Relaxed structures: Pnma Co2Si(100) on Pnma PbCl2(001)

4 cells of Co2Si(100) on 3 of PbCl2(001), with [010] along [100]; the film is strained by +3.4% and −2.8% in the plane and +0.0% along its normal. The learned potential PET-MAD placed the film on the substrate, for up to three pairs of terminations. DFT then relaxed up to 6 Å on each side of the interface, with the rest of the substrate held and the rest of the film rigid, and the same atoms of each slab alone.

The strained slab of Pnma Co2Si(100) alone (80 Co and 40 Si atoms), relaxed in r2SCAN+rVV10:
120
Lattice="0 7.5669 0 -13.5719 0 0 0 0 24" pbc="T T F"
Co -13.395 3.41 6.555
Co -6.609 3.41 6.555
Co -13.396 7.193 6.555
Co -6.609 7.193 6.555
Si -11.18 3.41 6.699
Si -4.394 3.41 6.699
Si -11.18 7.193 6.699
Si -4.394 7.193 6.699
Si -7.758 1.518 7.044
Si -0.973 1.518 7.044
Si -7.758 5.301 7.044
Si -0.972 5.301 7.044
Co -10.046 1.518 7.317
Co -3.26 1.518 7.316
Co -10.046 5.301 7.317
Co -3.26 5.301 7.317
Co -12.33 1.518 7.802
Co -5.544 1.518 7.802
Co -12.33 5.301 7.802
Co -5.544 5.301 7.802
Co -8.66 3.41 8.063
Co -1.874 3.41 8.063
Co -8.66 7.193 8.063
Co -1.874 7.193 8.063
Si -13.247 3.41 8.858
Co -10.961 3.41 8.933
Si -6.461 3.41 8.858
Co -4.175 3.41 8.933
Si -13.247 7.193 8.858
Co -10.961 7.193 8.933
Si -6.461 7.193 8.858
Co -4.175 7.193 8.933
Si -9.81 1.518 9.497
Co -7.55 1.518 9.494
Si -3.024 1.518 9.497
Co -0.764 1.518 9.494
Si -9.81 5.301 9.497
Co -7.55 5.301 9.494
Si -3.024 5.301 9.497
Co -0.764 5.301 9.494
Co -12.001 1.518 10.22
Co -5.215 1.518 10.22
Co -12.001 5.302 10.22
Co -5.215 5.302 10.22
Co -8.987 3.41 10.525
Co -2.201 3.41 10.525
Co -8.987 7.194 10.525
Co -2.201 7.194 10.525
Co -13.429 3.408 11.167
Co -6.643 3.408 11.167
Co -13.429 7.191 11.167
Co -6.643 7.191 11.167
Si -11.18 3.411 11.35
Si -4.394 3.411 11.35
Si -11.18 7.195 11.35
Si -4.394 7.195 11.35
Si -7.78 1.515 11.793
Si -0.994 1.515 11.793
Si -7.78 5.298 11.793
Si -0.994 5.298 11.793
Co -10.037 1.521 11.925
Co -3.251 1.521 11.925
Co -10.037 5.304 11.925
Co -3.251 5.304 11.925
Co -12.412 1.518 12.613
Co -5.626 1.518 12.613
Co -12.412 5.301 12.613
Co -5.626 5.301 12.613
Co -8.552 3.407 12.905
Co -1.766 3.407 12.905
Co -8.552 7.191 12.905
Co -1.766 7.191 12.905
Co -10.946 3.406 13.577
Co -4.16 3.406 13.577
Co -10.946 7.19 13.577
Co -4.16 7.19 13.577
Si -13.193 3.41 13.747
Si -6.407 3.41 13.747
Si -13.193 7.194 13.747
Si -6.407 7.194 13.747
Si -9.785 1.516 14.125
Si -2.999 1.516 14.125
Si -9.785 5.299 14.125
Si -2.999 5.299 14.125
Co -7.528 1.518 14.399
Co -0.742 1.518 14.399
Co -7.528 5.301 14.399
Co -0.742 5.301 14.399
Co -11.918 1.514 15.007
Co -5.132 1.514 15.007
Co -11.918 5.297 15.007
Co -5.132 5.297 15.007
Co -9.004 3.409 15.23
Co -2.218 3.409 15.23
Co -9.004 7.192 15.23
Co -2.218 7.192 15.23
Co -13.388 3.411 16.009
Co -6.602 3.411 16.009
Co -13.388 7.195 16.009
Co -6.602 7.195 16.009
Co -9.89 1.517 16.439
Co -3.104 1.517 16.439
Co -9.89 5.301 16.439
Co -3.104 5.301 16.439
Si -11.136 3.41 16.523
Si -4.351 3.41 16.523
Si -11.136 7.194 16.523
Si -4.351 7.194 16.523
Si -7.627 1.52 16.76
Si -0.841 1.52 16.76
Si -7.627 5.303 16.76
Si -0.841 5.303 16.76
Co -12.211 1.519 17.279
Co -5.426 1.519 17.279
Co -12.211 5.303 17.279
Co -5.426 5.303 17.279
Co -8.784 3.411 17.446
Co -1.998 3.411 17.446
Co -8.784 7.195 17.446
Co -1.998 7.195 17.446
